Relaxed structures: P-6m2 TaN(10-10) on P3121 Te(10-10)

6 cells of TaN(10-10) on 2 of Te(10-10), with [0001] along [0001]; the film is strained by +3.3% and +1.6% in the plane and −0.8% along its normal. The learned potential PET-MAD placed the film on the substrate, for up to three pairs of terminations. DFT then relaxed up to 6 Å on each side of the interface, with the rest of the substrate held and the rest of the film rigid, and the same atoms of each slab alone.

The strained slab of P-6m2 TaN(10-10) alone (30 N and 30 Ta atoms), relaxed in r2SCAN+rVV10:
60
Lattice="0 5.9503 0 -8.9331 0 0 0 0 24" pbc="T T F"
N -6.737 2.907 6.689
N -3.76 2.907 6.689
N -0.782 2.907 6.689
N -6.737 5.882 6.689
N -3.76 5.882 6.689
N -0.782 5.882 6.689
Ta -8.225 1.42 7.267
Ta -5.248 1.42 7.267
Ta -2.27 1.42 7.267
Ta -8.225 4.395 7.267
Ta -5.248 4.395 7.267
Ta -2.27 4.395 7.267
N -8.226 2.907 9.022
N -5.248 2.907 9.022
N -2.27 2.907 9.022
N -8.226 5.882 9.022
N -5.248 5.882 9.022
N -2.27 5.882 9.022
Ta -6.737 1.419 9.848
Ta -3.759 1.419 9.848
Ta -0.781 1.419 9.848
Ta -6.737 4.395 9.848
Ta -3.759 4.395 9.848
Ta -0.781 4.395 9.848
N -6.735 2.907 11.527
N -3.758 2.907 11.527
N -0.78 2.907 11.527
N -6.735 5.882 11.527
N -3.758 5.882 11.527
N -0.78 5.882 11.527
Ta -8.228 1.42 12.365
Ta -5.25 1.42 12.365
Ta -2.272 1.42 12.365
Ta -8.228 4.395 12.365
Ta -5.25 4.395 12.365
Ta -2.272 4.395 12.365
N -8.227 2.905 14.035
N -5.249 2.905 14.035
N -2.271 2.905 14.035
N -8.227 5.88 14.035
N -5.249 5.88 14.035
N -2.271 5.88 14.035
Ta -6.739 1.419 14.881
Ta -3.761 1.419 14.881
Ta -0.783 1.419 14.881
Ta -6.739 4.394 14.881
Ta -3.761 4.394 14.881
Ta -0.783 4.394 14.881
N -6.738 2.907 16.568
N -3.76 2.907 16.568
N -0.783 2.907 16.568
N -6.738 5.882 16.568
N -3.76 5.882 16.568
N -0.783 5.882 16.568
Ta -8.227 1.42 17.335
Ta -5.249 1.42 17.335
Ta -2.271 1.42 17.335
Ta -8.227 4.395 17.335
Ta -5.249 4.395 17.335
Ta -2.271 4.395 17.335
